Relaxed structures: Pnma SrGd2O4(001) on F-43m InP(110)

2 cells of SrGd2O4(001) on 3 of InP(110), with [010] along [1-1-2]; the film is strained by +4.5% and +1.4% in the plane and −1.5% along its normal. The learned potential PET-MAD placed the film on the substrate, for up to three pairs of terminations. DFT then relaxed up to 6 Å on each side of the interface, with the rest of the substrate held and the rest of the film rigid, and the same atoms of each slab alone.

The interface (32 Gd, 33 In, 64 O, 33 P and 16 Sr atoms), relaxed in r2SCAN+rVV10:
178
Lattice="4.162 5.886 0 -8.3241 5.886 0 0 0 60.48" pbc="T T F"
P -2.083 4.235 7.745
P 2.079 4.235 7.745
P -2.083 10.121 7.745
In -4.165 5.468 8.406
In -0.003 5.468 8.406
In -4.165 11.354 8.406
In -2.078 2.93 9.965
In -6.24 8.816 9.965
In -2.078 8.816 9.965
P 0.002 1.466 10.065
P -4.16 7.352 10.065
P 0.002 7.352 10.065
P -2.08 4.383 12.099
P 2.082 4.383 12.099
P -2.08 10.269 12.099
In -4.16 5.865 12.159
In 0.002 5.865 12.159
In -4.16 11.752 12.159
P 0 1.472 14.205
In -2.081 2.943 14.205
In 2.081 2.943 14.205
P -4.162 7.357 14.205
P 0 7.357 14.205
In -2.081 8.829 14.205
In 0 0 16.286
P -6.243 4.414 16.286
P -2.081 4.415 16.286
P 2.081 4.415 16.286
In -4.162 5.886 16.286
In 0 5.886 16.286
P 0 1.472 18.367
In -2.081 2.943 18.367
In 2.081 2.943 18.367
P -4.162 7.357 18.367
P 0 7.357 18.367
In -2.081 8.829 18.367
In 0 0 20.448
P -6.243 4.414 20.448
P -2.081 4.415 20.448
P 2.081 4.415 20.448
In -4.162 5.886 20.448
In 0 5.886 20.448
P 0 1.472 22.529
In -2.081 2.943 22.529
In 2.081 2.943 22.529
P -4.162 7.357 22.529
P 0 7.357 22.529
In -2.081 8.829 22.529
In -4.147 11.724 24.541
P -2.099 4.424 24.594
P 2.086 4.384 24.648
In -4.196 5.892 24.627
In -0.003 5.869 24.597
P -2.09 10.253 24.627
P 0.043 1.507 26.569
P -0.011 7.396 26.617
In -2.053 2.94 26.664
In -2.151 8.755 26.708
In 2.098 2.988 26.82
P -4.212 7.256 26.798
In -4.207 11.471 28.26
In -4.067 5.364 28.558
In -0.188 5.947 28.669
P -1.913 4.06 28.881
P 2.004 4.45 28.949
P -2.2 10.087 28.889
O -0.449 7.156 30.361
O -4.011 5.612 30.615
Sr -4.065 9.696 31.422
Sr -5.947 6.637 31.474
Gd -4.262 3.35 31.601
Gd -0.393 2.815 31.735
Gd 1.439 5.954 31.719
Gd -2.16 6.275 31.745
O -0.187 0.376 31.82
O -2.458 2.188 32.011
O 1.922 3.187 31.992
O -0.456 4.931 32.089
O -6.057 4.469 32.681
O -3.865 7.573 32.759
O -3.01 4.619 33.171
O -0.837 7.598 33.186
O -0.279 2.673 33.923
O 1.788 5.669 33.879
Gd -0.131 0.362 34.245
Gd 2 3.285 34.253
Gd -2.434 8.668 34.332
Gd -4.502 5.71 34.377
Sr -2.835 2.338 34.562
Sr -0.71 5.207 34.616
O -6.321 6.953 34.97
O -4.235 9.927 35.018
O -5.131 3.954 35.545
O -3.056 6.882 35.542
O -0.873 0.924 36.266
O 1.208 3.868 36.266
O -2.095 4.001 36.71
O -0.014 6.944 36.71
Sr -7.009 5.239 37.065
Sr -4.928 8.182 37.065
Gd -0.313 2.745 37.476
Gd -4.226 3.359 37.502
Gd 1.768 5.688 37.476
Gd -2.145 6.302 37.502
O -4.447 5.634 37.877
O -2.366 8.577 37.877
O -6.972 7.497 38.573
O -4.891 10.44 38.573
O -1.79 1.523 39.072
O 0.29 4.466 39.072
O -4.312 3.391 39.765
O -2.231 6.334 39.765
Gd -4.532 5.668 40.141
Gd -2.451 8.611 40.141
Gd -0.124 0.393 40.167
Gd 1.957 3.336 40.167
Sr -1.755 3.778 40.579
Sr 0.326 6.721 40.579
O -6.665 5.022 40.931
O -4.584 7.965 40.931
O 0.438 2.212 41.379
O 2.519 5.155 41.379
O -3.722 5.152 42.164
O -1.641 8.095 42.164
O -2.503 2.078 42.616
O -0.422 5.021 42.616
Sr -5.918 6.72 42.966
Sr -3.837 9.663 42.966
Gd -0.371 2.725 43.404
Gd -4.286 3.336 43.378
Gd 1.71 5.668 43.404
Gd -2.205 6.279 43.378
O -0.15 0.447 43.78
O 1.931 3.39 43.78
O -5.952 4.468 44.472
O -3.871 7.411 44.472
O -2.811 4.556 44.972
O -0.73 7.499 44.972
O -0.286 2.69 45.666
O 1.795 5.633 45.666
Gd -0.066 0.413 46.042
Gd 2.015 3.356 46.042
Gd -4.475 5.689 46.068
Gd -2.394 8.632 46.068
Sr -2.846 2.301 46.48
Sr -0.764 5.244 46.48
O -6.258 6.945 46.835
O -4.177 9.888 46.835
O -5.034 3.866 47.277
O -2.953 6.809 47.277
O -0.873 0.924 48.068
O 1.208 3.868 48.068
O -2.149 4.035 48.519
O -0.068 6.978 48.519
Sr -7.071 5.295 48.946
Sr -4.989 8.238 48.946
Gd -0.327 2.744 49.199
Gd 1.754 5.687 49.199
Gd -4.236 3.308 49.289
Gd -2.155 6.251 49.289
O -4.443 5.658 49.655
O -2.362 8.601 49.655
O -7.062 7.504 50.249
O -4.981 10.447 50.249
O -1.925 1.667 50.675
O 0.156 4.609 50.675
O -4.341 3.386 51.658
Gd -4.704 5.834 51.747
O -2.26 6.33 51.658
Gd -2.623 8.777 51.747
Gd -0.249 0.479 51.931
Gd 1.832 3.422 51.931
Sr -1.741 3.744 52.077
O -6.726 5.059 52.067
Sr 0.34 6.687 52.077
O -4.645 8.002 52.067
O 0.08 2.453 52.83
O 2.161 5.396 52.83

The strained slab of Pnma SrGd2O4(001) alone (32 Gd, 64 O and 16 Sr atoms), relaxed in r2SCAN+rVV10:
112
Lattice="4.162 5.886 0 -8.3241 5.886 0 0 0 35.84" pbc="T T F"
O -4.142 5.392 6.812
O -2.061 8.335 6.812
O -2.61 2.101 7.495
O -0.529 5.044 7.495
Sr -5.947 6.669 7.573
Sr -3.866 9.612 7.573
Gd -4.446 3.4 7.724
Gd -2.365 6.343 7.724
Gd -0.576 2.87 7.858
Gd 1.505 5.813 7.858
O -0.215 0.41 7.956
O 1.865 3.353 7.956
O -6.15 4.604 8.991
O -4.069 7.548 8.991
O -2.922 4.526 9.416
O -0.841 7.469 9.416
O -0.345 2.707 9.986
O 1.736 5.651 9.986
Gd -0.095 0.326 10.353
Gd 1.986 3.269 10.353
Gd -4.538 5.669 10.486
Gd -2.457 8.612 10.486
Sr -2.906 2.302 10.751
Sr -0.826 5.245 10.751
O -6.364 6.965 11.143
O -4.283 9.909 11.143
O -5.172 3.91 11.688
O -3.091 6.853 11.688
O -0.9 0.895 12.387
O 1.18 3.838 12.387
O -2.123 3.972 12.831
O -0.042 6.915 12.831
Sr -7.036 5.21 13.186
Sr -4.955 8.153 13.186
Gd -0.34 2.716 13.597
Gd -4.254 3.33 13.623
Gd 1.741 5.66 13.597
Gd -2.173 6.273 13.623
O -4.474 5.605 13.998
O -2.393 8.548 13.998
O -6.999 7.468 14.694
O -4.918 10.411 14.694
O -1.818 1.494 15.193
O 0.263 4.437 15.193
O -4.339 3.362 15.886
O -2.258 6.305 15.886
Gd -0.151 0.364 16.288
Gd 1.93 3.307 16.288
Gd -4.559 5.639 16.262
Gd -2.478 8.582 16.262
Sr -1.782 3.749 16.7
Sr 0.299 6.692 16.7
O -6.692 4.993 17.052
O -4.611 7.936 17.052
O 0.411 2.183 17.499
O 2.492 5.126 17.499
O -3.749 5.123 18.285
O -1.668 8.066 18.285
O -2.53 2.049 18.737
O -0.449 4.992 18.737
Sr -5.945 6.691 19.087
Sr -3.864 9.634 19.087
Gd -0.399 2.696 19.525
Gd -4.314 3.307 19.498
Gd 1.683 5.639 19.525
Gd -2.233 6.25 19.498
O -0.177 0.418 19.901
O 1.904 3.361 19.901
O -5.979 4.439 20.592
O -3.898 7.382 20.592
O -2.838 4.527 21.093
O -0.757 7.47 21.093
O -0.313 2.661 21.787
O 1.768 5.604 21.787
Gd -0.093 0.384 22.163
Gd 1.988 3.327 22.163
Gd -4.502 5.66 22.189
Gd -2.421 8.602 22.189
Sr -2.873 2.272 22.601
Sr -0.792 5.215 22.601
O -6.285 6.916 22.956
O -4.204 9.859 22.956
O -5.061 3.837 23.398
O -2.98 6.78 23.398
O -0.9 0.895 24.189
O 1.18 3.838 24.189
O -2.176 4.006 24.64
O -0.095 6.949 24.64
Sr -7.098 5.266 25.067
Sr -5.017 8.209 25.067
Gd -0.354 2.715 25.319
Gd 1.727 5.658 25.319
Gd -4.263 3.279 25.41
Gd -2.182 6.222 25.41
O -4.471 5.629 25.776
O -2.389 8.572 25.776
O -7.089 7.475 26.37
O -5.008 10.418 26.37
O -1.952 1.637 26.796
O 0.129 4.58 26.796
O -4.368 3.357 27.779
O -2.287 6.301 27.779
Gd -4.731 5.805 27.868
Gd -2.65 8.748 27.868
Gd -0.276 0.45 28.052
Gd 1.805 3.393 28.052
Sr -1.768 3.715 28.198
O -6.753 5.03 28.188
Sr 0.313 6.658 28.198
O -4.672 7.973 28.188
O 0.053 2.424 28.951
O 2.134 5.367 28.951
